Relaxed surfaces of ReZr4Ti4 (R3)

Miller indices refer to the conventional cell with roughly a = 8.3 Å, c = 8.9 Å. A slab's termination, or an adsorbate's site, needn't be the most stable one. Unless it was free, the lattice is the bulk crystal's, which may come from another functional.

A (10-11) slab (3 Re, 12 Ti and 12 Zr atoms), relaxed in r2SCAN with the first 11 atoms held:
27
Lattice="5.6238 0 0 -0.4523 5.6056 0 0 0 30.716" pbc="T T F"
Ti 2.854 4.924 12.048
Zr -0.284 3.64 13.084
Ti 2.455 2.661 13.801
Ti 4.678 0.864 14.225
Zr 1.426 5.472 14.713
Re 3.837 4.159 15.436
Ti 0.485 2.902 15.902
Zr 3.198 1.688 16.682
Zr 0.177 0.192 17.225
Ti 2.401 4.434 17.632
Zr 4.888 3.149 18.668
Zr -0.055 4.192 7.651
Ti 2.8 3.155 8.353
Ti 5.22 1.508 8.781
Zr 2.373 0.307 9.048
Re 4.288 4.649 9.87
Ti 0.951 3.429 10.321
Zr 3.611 2.12 11.097
Zr 0.661 0.71 11.671
Ti 2.002 2.133 19.384
Ti 4.245 0.376 19.857
Zr 0.926 5.008 20.329
Re 3.376 3.64 20.983
Ti 0.093 2.325 21.5
Zr 2.8 1.2 22.252
Zr 4.831 5.074 22.709
Ti 1.891 3.943 23.005

A (10-11) slab (6 Re, 24 Ti and 24 Zr atoms), relaxed in r2SCAN with the first 26 atoms held:
54
Lattice="5.6238 0 0 0.9045 11.2112 0 0 0 31.7523" pbc="T T F"
Zr 2.782 1.301 12.134
Zr 3.235 6.907 12.134
Zr 1.534 4.433 12.678
Zr 1.986 10.039 12.678
Ti 5.583 1.875 13.084
Ti 6.035 7.481 13.084
Zr 4.555 5.106 14.12
Zr 5.007 10.711 14.12
Ti 3.359 2.455 14.837
Ti 3.811 8.06 14.837
Ti 1.389 0.383 15.261
Ti 1.841 5.988 15.261
Zr 0.621 3.254 15.75
Zr 1.073 8.86 15.75
Re 4.741 0.957 16.473
Re 5.193 6.562 16.473
Ti 3.758 4.399 16.938
Ti 4.21 10.005 16.938
Zr 2.33 1.792 17.718
Zr 2.782 7.397 17.718
Zr 1.082 4.923 18.262
Zr 1.534 10.529 18.262
Ti 5.131 2.365 18.668
Ti 5.583 7.971 18.668
Zr 4.103 5.596 19.705
Zr 4.555 11.201 19.705
Ti 1.199 6.941 8.008
Zr 4.939 4.897 8.569
Zr 5.596 10.347 8.625
Ti 4.231 7.662 9.208
Ti 3.812 2.008 9.382
Ti 2.409 5.446 9.845
Ti 2.904 11.012 9.761
Zr 1.01 2.715 10.102
Zr 1.509 8.404 10.192
Re 5.628 6.105 10.841
Re 5.2 0.445 10.868
Ti 4.265 3.882 11.329
Ti 4.662 9.481 11.321
Ti 2.868 2.953 20.416
Ti 3.305 8.569 20.452
Ti 0.913 0.845 20.902
Ti 1.417 6.492 20.972
Zr 5.811 3.818 21.346
Zr 6.227 9.348 21.502
Re 4.261 1.501 22.03
Re 4.686 7.001 21.965
Ti 3.236 4.881 22.548
Ti 3.536 10.539 22.469
Zr 1.86 2.289 23.306
Zr 2.578 7.849 23.296
Zr 5.994 5.539 23.73
Zr 6.506 11.21 23.733
Ti 4.687 2.972 24.056

A (2-1-13) slab (5 Re, 20 Ti and 20 Zr atoms), relaxed in r2SCAN with the first 9 atoms held:
45
Lattice="5.6238 0 0 -0.4523 12.9655 0 0 0 25.2646" pbc="T T F"
Ti 3.758 4.372 12.329
Zr 1.082 5.778 12.549
Ti 1.389 8.794 12.522
Ti 5.131 12.735 12.545
Re 4.741 10.128 12.643
Zr 2.33 11.625 12.556
Zr 0.621 2.766 12.711
Zr 4.103 7.362 12.703
Ti 3.359 1.574 12.936
Zr 3.434 1.388 7.604
Zr 4.615 10.568 7.609
Ti 0.575 2.663 7.94
Zr 0.858 5.668 7.945
Ti 4.302 7.722 8.005
Zr 1.584 8.785 7.986
Ti 1.915 11.734 8.037
Re 0.16 0.155 8.068
Ti 3.751 4.316 8.177
Ti 3.837 12.327 9.944
Ti 1.865 3.788 10.115
Zr 2.828 6.531 10.078
Zr 1.669 0.791 10.245
Re 5.189 5.046 10.216
Zr 4.592 2.264 10.278
Ti 0.088 7.653 10.26
Ti 3.326 9.45 10.262
Zr 0.527 10.679 10.274
Ti 3.318 9.411 14.912
Ti 1.439 0.852 15.044
Re 4.751 2.213 15.045
Zr 2.339 3.695 15.047
Ti 5.168 4.802 14.977
Zr 0.607 10.822 14.997
Zr 3.761 12.47 15.021
Zr 0.327 7.862 15.056
Ti 2.974 6.555 15.299
Ti 3.268 1.438 17.053
Ti 2.52 11.305 17.138
Zr 0.567 2.83 17.245
Ti 0.989 5.764 17.153
Re 4.467 7.235 17.195
Ti 4.854 9.717 17.31
Zr -0.203 12.691 17.472
Zr 3.754 4.688 17.574
Zr 2.105 8.459 17.563

A (01-12) slab (3 Re, 12 Ti and 12 Zr atoms), relaxed in r2SCAN with the first 9 atoms held:
27
Lattice="5.6238 0 0 0 8.2669 0 0 0 25.4582" pbc="T T F"
Ti 2.907 4.133 11.286
Zr 0.168 5.339 11.419
Ti 3.306 6.986 11.522
Zr 0.629 0 12.144
Zr 3.651 1.47 12.754
Ti 0.937 2.892 12.999
Re 4.289 4.133 13.504
Zr 1.878 5.59 13.858
Ti 4.678 6.655 14.172
Zr 0.55 1.151 7.733
Ti 3.339 8.215 7.675
Ti 3.911 2.752 7.853
Zr 1.195 4.122 8.461
Zr 4.152 5.52 8.946
Ti 1.434 7.043 9.36
Re 4.739 0.016 9.743
Zr 2.341 1.5 10.047
Ti 5.195 2.602 10.356
Ti 2.435 8.251 15.002
Zr 5.438 1.274 15.161
Ti 2.86 2.823 15.359
Zr 0.078 4.126 15.88
Zr 3.265 5.747 16.644
Ti 0.459 6.988 16.608
Re 3.907 0.14 17.036
Zr 1.532 1.289 17.568
Ti 4.243 2.483 17.7

A (10-10) slab (5 Re, 20 Ti and 20 Zr atoms), relaxed in r2SCAN with the first 9 atoms held:
45
Lattice="8.2669 0 0 0 8.9231 0 0 0 24.9508" pbc="T T F"
Zr 6.796 0.933 12.319
Ti 1.241 5.135 12.273
Ti 1.612 8.109 12.442
Ti 4.133 2.572 12.464
Zr 4.133 6.023 12.464
Zr 7.061 6.882 12.456
Re 4.133 8.882 12.464
Zr 6.81 3.907 12.617
Ti 1.28 2.16 12.678
Zr 6.634 3.892 7.553
Zr 4.2 0.354 7.698
Ti 1.748 2.205 7.699
Ti 1.396 8.291 7.771
Zr 7.169 0.949 7.907
Ti 4.175 5.629 7.854
Zr 6.967 6.9 7.93
Re 4.127 3.051 7.952
Ti 1.265 5.029 7.997
Ti 5.419 2.13 9.917
Zr 2.607 6.898 9.897
Zr 0.011 3.011 10.019
Ti 5.746 5.102 10.032
Re 0.005 5.886 10.067
Ti 0.018 8.546 10.132
Zr 2.732 0.938 10.2
Zr 2.902 3.965 10.164
Ti 5.422 8.071 10.173
Ti 5.401 8.069 14.613
Zr 2.709 3.909 14.706
Zr 2.938 0.921 14.847
Re 8.246 2.941 14.84
Zr 8.252 0.055 14.851
Ti 8.252 5.581 14.912
Ti 5.707 2.078 14.979
Zr 2.664 6.905 14.95
Ti 5.431 5.073 15.058
Ti 1.261 2.115 16.916
Re 4.109 5.939 16.991
Zr 6.784 6.895 17.047
Ti 4.277 8.596 17.043
Zr 7.121 3.882 17.128
Ti 1.676 5.138 17.141
Zr 4.157 3.23 17.213
Ti 1.294 8.185 17.227
Zr 7.056 0.836 17.532

A (12-32) slab (5 Re, 20 Ti and 20 Zr atoms), relaxed in r2SCAN with the first 16 atoms held:
45
Lattice="7.6268 0 0 -0.667 9.9761 0 0 0 26.3442" pbc="T T F"
Zr 4.742 3.842 11.072
Zr 0.263 2.538 11.297
Ti 3.129 1.012 11.387
Re 5.658 9.392 11.903
Zr 1.175 7.768 12.127
Ti 3.807 6.349 12.497
Ti -0.193 5.051 12.862
Ti 5.554 1.673 13.028
Zr 2.483 3.442 13.083
Zr 0.928 0.417 13.386
Zr 3.41 9.089 13.61
Ti 6.275 7.563 13.701
Re 1.845 5.966 14.217
Zr 4.989 4.343 14.441
Ti -0.006 2.924 14.81
Ti 3.62 1.626 15.175
Zr 1.765 4.436 7.672
Ti 4.556 3.143 8.054
Ti 0.356 1.778 8.338
Zr 3.185 0.278 8.431
Ti 5.677 8.783 8.65
Zr 4.068 5.958 8.888
Zr 0.998 7.234 8.856
Ti 6.922 4.419 9.126
Re 2.493 2.756 9.566
Zr 5.628 1.203 9.894
Ti 0.096 9.775 10.223
Ti 3.557 8.487 10.477
Ti 1.762 5.161 10.642
Zr 6.3 6.887 10.763
Zr 5.585 9.954 15.386
Ti 1.153 8.223 15.47
Zr 4.063 6.882 15.687
Zr -0.35 5.606 15.886
Ti 2.447 4.08 16.156
Zr 1.175 1.02 16.579
Re 5.653 2.537 16.577
Ti 3.209 9.392 17.113
Ti 6.708 8.08 17.35
Ti 4.86 4.849 17.537
Zr 1.84 6.575 17.776
Zr 0.151 3.536 17.961
Ti 6.406 0.731 18.225
Zr 3.498 2.092 18.168
Re 1.069 9.111 18.22
